Relaxed surfaces of SiCo8 (I4/mmm)

Miller indices refer to the conventional cell with roughly a = 7.4 Å, c = 3.5 Å. A slab's termination, or an adsorbate's site, needn't be the most stable one. Unless it was free, the lattice is the bulk crystal's, which may come from another functional.

A (301) slab (40 Co and 5 Si atoms, net moment 68.9 μB), relaxed in r2SCAN:
45
Lattice="7.4401 0 0 3.7201 6.4731 0 0 0 22.1713" pbc="T T F"
Si 3.72 3.559 6.965
Co 2.474 1.427 7.113
Co 4.966 1.427 7.113
Co 7.44 1.455 7.133
Co 6.206 3.603 7.084
Co 8.674 3.603 7.084
Co 4.936 5.737 7.105
Co 7.44 5.74 7.095
Co 9.944 5.737 7.105
Co 2.511 0.003 9.042
Co 4.929 0.003 9.042
Co 7.44 4.325 9.024
Si 7.44 0.011 9.058
Co 3.72 2.148 9.087
Co 1.259 2.179 9.059
Co 6.181 2.179 9.059
Co 4.977 4.307 9.076
Co 9.903 4.307 9.076
Co 1.248 0.72 11.092
Co 3.72 0.739 11.066
Co 6.192 0.72 11.092
Co 2.502 2.89 11.086
Co 4.938 2.89 11.086
Si 7.44 2.89 11.086
Co 3.72 5.041 11.105
Co 6.192 5.06 11.079
Co 8.688 5.06 11.079
Co 2.463 1.473 13.095
Co 4.977 1.473 13.095
Co 7.44 1.455 13.148
Co 3.72 3.632 13.084
Co 6.181 3.601 13.112
Co 8.699 3.601 13.112
Co 4.929 5.777 13.129
Si 7.44 5.769 13.113
Co 9.951 5.777 13.129
Co 7.44 4.325 15.038
Co 2.504 0.043 15.067
Co 4.936 0.043 15.067
Co 7.44 0.04 15.077
Co 6.206 2.177 15.088
Co 8.674 2.177 15.088
Co 4.966 4.354 15.058
Co 9.914 4.354 15.058
Si 3.72 2.221 15.206

A (301) slab with H2O added as an adsorbate (40 Co, 2 H, 1 O and 5 Si atoms, net moment 69.9 μB), relaxed in r2SCAN with the first 27 atoms held:
48
Lattice="7.4401 0 0 3.7201 6.4731 0 0 0 22.1713" pbc="T T F"
Si 3.72 3.559 5.715
Co 6.206 3.603 5.834
Co 8.674 3.603 5.834
Co 7.44 5.74 5.845
Co 2.474 1.427 5.863
Co 4.966 1.427 5.863
Co 7.44 1.455 5.883
Co 4.936 5.737 5.855
Co 9.944 5.737 5.855
Co 2.511 0.003 7.792
Co 4.929 0.003 7.792
Si 7.44 0.011 7.808
Co 3.72 2.148 7.837
Co 1.259 2.179 7.809
Co 6.181 2.179 7.809
Co 4.977 4.307 7.826
Co 7.44 4.325 7.774
Co 9.903 4.307 7.826
Co 1.248 0.72 9.842
Co 3.72 0.739 9.816
Co 6.192 0.72 9.842
Co 2.502 2.89 9.836
Co 4.938 2.89 9.836
Si 7.44 2.89 9.836
Co 6.192 5.06 9.829
Co 8.688 5.06 9.829
Co 3.72 5.041 9.855
Co 2.465 1.471 11.837
Co 4.975 1.471 11.837
Co 3.72 3.623 11.825
Co 7.44 1.433 11.932
Co 6.185 3.599 11.851
Co 8.696 3.599 11.851
Co 4.918 5.777 11.897
Si 7.44 5.766 11.86
Co 9.963 5.777 11.897
Co 2.516 0.024 13.803
Co 4.924 0.024 13.803
Co 6.188 2.19 13.824
Co 8.692 2.19 13.824
Co 4.968 4.331 13.796
Co 7.44 4.317 13.799
Co 9.912 4.331 13.796
Co 7.44 0.033 13.935
Si 3.72 2.201 13.959
O 7.44 0.061 16.149
H 4.489 5.983 16.35
H 10.392 5.983 16.35

A (301) slab with NH3 added as an adsorbate (40 Co, 3 H, 1 N and 5 Si atoms, net moment 69.7 μB), relaxed in r2SCAN with the first 27 atoms held:
49
Lattice="7.4401 0 0 3.7201 6.4731 0 0 0 22.1713" pbc="T T F"
Si 3.72 3.559 5.715
Co 6.206 3.603 5.834
Co 8.674 3.603 5.834
Co 7.44 5.74 5.845
Co 2.474 1.427 5.863
Co 4.966 1.427 5.863
Co 7.44 1.455 5.883
Co 4.936 5.737 5.855
Co 9.944 5.737 5.855
Co 2.511 0.003 7.792
Co 4.929 0.003 7.792
Si 7.44 0.011 7.808
Co 3.72 2.148 7.837
Co 1.259 2.179 7.809
Co 6.181 2.179 7.809
Co 4.977 4.307 7.826
Co 7.44 4.325 7.774
Co 9.903 4.307 7.826
Co 1.248 0.72 9.842
Co 3.72 0.739 9.816
Co 6.192 0.72 9.842
Co 2.502 2.89 9.836
Co 4.938 2.89 9.836
Si 7.44 2.89 9.836
Co 6.192 5.06 9.829
Co 8.688 5.06 9.829
Co 3.72 5.041 9.855
Co 2.466 1.468 11.831
Co 4.973 1.468 11.831
Co 3.72 3.621 11.825
Co 6.186 3.597 11.847
Co 8.694 3.597 11.847
Co 7.44 1.424 11.928
Co 4.915 5.776 11.904
Si 7.44 5.766 11.858
Co 9.965 5.775 11.904
Co 2.519 0.02 13.796
Co 4.924 0.02 13.797
Co 6.186 2.197 13.811
Co 8.693 2.196 13.811
Co 4.966 4.329 13.797
Co 7.44 4.313 13.799
Co 9.915 4.328 13.797
Co 7.44 0.039 13.984
Si 3.72 2.19 13.955
N 7.441 0.126 16.088
H 7.361 1.078 16.429
H 4.583 6.202 16.446
H 10.381 6.061 16.451
